Cubic Na3LiBr4 from first principles

Na3LiBr4 was modelled from Na3LiI4 (P-43m; itself a randomly generated crystal) by replacing I by Br.

Method
We optimised the atoms and lattice with plane-wave PBEsol in Quantum ESPRESSO, keeping the symmetry. We then ran the hybrid HSE06@PBE (GPAW) on the result. For comparison we relaxed it with the machine-learned potential PET-OMAD-S and r2SCAN (VASP).

The formation energy's elemental references include the Br2 molecule.

Structure
The crystal is cubic (P-43m). Its primitive cell in extended XYZ format, in Å:
8
Lattice="-6.3512 0 0 0 0 6.3512 0 6.3512 0" pbc="T T T"
Li -3.176 3.176 3.176
Na 0 3.176 0
Na -3.176 0 0
Na 0 0 3.176
Br -1.706 1.706 1.706
Br -4.645 4.645 1.706
Br -4.645 1.706 4.645
Br -1.706 4.645 4.645

Na has 4 Br at 2.82 Å; Li has 4 Br at 2.55 Å.

Stability
At 0 K, PBEsol finds no imaginary vibration at the zone centre, though PET-OMAD-S finds a vibration that is very soft or unstable.

Properties
Property | PBEsol | HSE06@PBE | PET-OMAD-S | r2SCAN
Band gap (eV) | 4.21 | 5.42 | n/a | 4.96
Formation energy (eV/atom) | −1.601 | n/a | −1.581 | −1.811
Volume per atom (Å³) | 32.02 | n/a | 31.96 | 31.90
Mean static permittivity | 4.2 | n/a | n/a | n/a
Bulk modulus (GPa) | 16 | n/a | 15 | n/a
Harmonic-mean electron mass (m_e) | 0.399 | n/a | n/a | 0.414

In PBEsol the gap is direct; the valence edge is mainly Br p. Local-orbital vdW-DF in the program SIESTA disagrees on the volume per atom, giving 34.30 Å³.

Computing times, on virtual CPUs of a shared server
Method | k-points | One run
PBEsol (Quantum ESPRESSO) | 4×4×4 | 2.2 min on 1 CPU
r2SCAN (VASP) | 4×4×4 | not given
HSE06@PBE (GPAW) | 2×2×2 | not given
PET-OMAD-S | n/a | under 1 s on 1 CPU
One run is the wall time to compute the 8-atom cell from scratch, at fixed geometry with those k-points, plus any analysis of its bands, orbitals and charges, which differs between methods.